Relaxed crystal structures

Ti3CdO (Pm-3m), relaxed in r2SCAN:
{"group": "Pm-3m", "cell": {"a": 4.187}, "sites": [["Ti", "3c", 0, 0.5, 0.5], ["Cd", "1a", 0, 0, 0], ["O", "1b", 0.5, 0.5, 0.5]]}

Ti3InO (Pm-3m), relaxed in r2SCAN:
{"group": "Pm-3m", "cell": {"a": 4.208}, "sites": [["Ti", "3c", 0, 0.5, 0.5], ["In", "1a", 0, 0, 0], ["O", "1b", 0.5, 0.5, 0.5]]}

Zr3CdO (Pm-3m), relaxed in r2SCAN:
{"group": "Pm-3m", "cell": {"a": 4.482}, "sites": [["Zr", "3c", 0, 0.5, 0.5], ["Cd", "1a", 0, 0, 0], ["O", "1b", 0.5, 0.5, 0.5]]}

Zr3CdO (Cmcm), relaxed in r2SCAN:
{"group": "Cmcm", "cell": {"a": 3.38, "b": 11.603, "c": 9.284}, "sites": [["Zr", "4c", 0, 0.0352, 0.25], ["Zr", "8f", 0, 0.3748, 0.0324], ["Cd", "4c", 0, 0.7518, 0.25], ["O", "4a", 0, 0, 0]]}

SrPb3O (P4/nmm), relaxed in r2SCAN:
{"group": "P4/nmm", "origin": 2, "cell": {"a": 3.554, "c": 20.771}, "sites": [["O", "2c", 0.25, 0.25, 0.0567], ["Sr", "2c", 0.25, 0.25, 0.9368], ["Pb", "2c", 0.25, 0.25, 0.2043], ["Pb", "2c", 0.25, 0.25, 0.68], ["Pb", "2c", 0.25, 0.25, 0.4414]]}
